Relaxed structures from a DFT study of Ni on Ti's site in TiN (Fm-3m)

They can include metastable forms and reference structures, such as a clean host or a free molecule. Learned potentials proposed many of the starting structures, and made any amorphous part.

A periodic cell (N64NiTi63), relaxed in PBEsol:
128
Lattice="0 8.4076 8.4076 8.4076 0 8.4076 8.4076 8.4076 0" pbc="T T T"
N 2.103 2.098 2.104
N 4.202 4.205 2.101
N 6.31 6.304 2.104
Ti 8.408 6.333 2.074
Ti 6.346 8.407 2.082
Ti 10.48 8.406 2.076
Ti 8.408 10.471 2.08
N 8.423 8.391 2.164
N 4.201 2.099 4.202
Ti 6.302 2.103 4.201
Ti 0.003 4.207 4.203
N 2.1 4.205 4.204
Ti 4.199 4.208 4.202
N 6.308 4.206 4.202
Ti 8.411 4.215 4.194
N 4.202 6.307 4.204
Ti 6.309 6.31 4.207
N 8.409 6.309 4.202
Ti 10.509 6.307 4.212
Ti 4.2 8.405 4.203
N 6.309 8.407 4.2
N 10.505 8.406 4.201
Ti 12.598 8.404 4.194
Ti 6.309 10.505 4.204
N 8.408 10.505 4.2
Ti 10.506 10.505 4.207
Ti 8.415 8.4 4.252
N 6.3 2.107 6.301
Ti 8.41 2.097 6.313
N 4.201 4.206 6.309
Ti 6.305 4.207 6.304
N 8.406 4.198 6.305
Ti 10.508 4.2 6.312
N 2.103 6.304 6.311
Ti 4.207 6.31 6.313
N 6.306 6.308 6.307
Ti 8.405 6.302 6.305
N 10.51 6.305 6.308
Ti 12.615 6.305 6.314
Ti 2.079 8.407 6.344
N 4.199 8.407 6.311
Ti 6.304 8.406 6.303
N 8.407 8.407 6.33
Ti 10.511 8.409 6.302
N 12.616 8.408 6.305
Ti 4.204 10.505 6.313
N 6.307 10.507 6.309
Ti 8.408 10.512 6.305
N 10.506 10.509 6.307
Ti 12.608 10.511 6.306
Ti 6.311 12.611 6.31
N 8.408 12.616 6.311
Ti 10.504 12.608 6.311
Ti 8.407 14.735 6.347
Ni 8.087 0.313 8.092
N 8.422 2.181 8.424
N 6.303 4.198 8.408
Ti 8.409 4.25 8.409
N 10.508 4.196 8.408
Ti 12.607 4.207 8.411
N 4.2 6.309 8.41
Ti 6.301 6.302 8.408
N 8.409 6.313 8.411
Ti 10.513 6.303 8.405
N 12.619 6.306 8.408
N 2.162 8.392 8.425
Ti 4.25 8.4 8.415
N 6.328 8.407 8.409
Ti 8.417 8.398 8.418
N 10.502 8.406 8.411
Ti 12.564 8.406 8.409
N 14.631 8.393 8.424
Ti 2.081 10.471 8.411
N 4.198 10.505 8.409
Ti 6.302 10.512 8.412
N 8.407 10.486 8.409
Ti 10.513 10.512 8.408
N 12.617 10.511 8.408
Ti 14.717 10.505 8.413
N 6.309 12.616 8.409
Ti 8.415 12.565 8.415
N 10.505 12.615 8.41
Ti 12.599 12.623 8.411
Ti 6.342 14.735 8.41
N 8.424 14.653 8.425
Ti 10.483 14.741 8.411
Ti 6.313 4.2 10.512
N 8.407 4.195 10.51
Ti 10.502 4.198 10.506
Ti 4.212 6.307 10.508
N 6.306 6.305 10.511
Ti 8.402 6.302 10.513
N 10.511 6.304 10.512
Ti 12.617 6.311 10.504
N 4.2 8.406 10.507
Ti 6.304 8.409 10.515
N 8.409 8.406 10.503
Ti 10.51 8.412 10.515
N 12.619 8.408 10.51
Ti 4.207 10.505 10.505
N 6.306 10.509 10.508
Ti 8.405 10.513 10.513
N 10.51 10.509 10.511
Ti 12.615 10.503 10.51
N 14.716 10.507 10.509
Ti 6.311 12.608 10.507
N 8.409 12.615 10.507
Ti 10.506 12.603 10.51
N 12.611 12.611 10.51
N 10.514 14.708 10.516
Ti 6.31 6.305 12.615
N 8.407 6.306 12.621
Ti 10.505 6.311 12.617
N 6.303 8.408 12.618
Ti 8.41 8.406 12.567
N 10.509 8.408 12.621
N 8.406 10.511 12.618
Ti 10.511 10.503 12.615
N 12.613 10.505 12.614
N 10.509 12.611 12.613
Ti 12.608 12.613 12.612
N 14.717 12.609 12.615
N 12.611 14.713 12.613
N 8.422 8.393 14.634
N 10.507 10.507 14.717
N 12.613 12.609 14.719
N 14.715 14.715 14.717
Ti 14.718 16.812 14.717
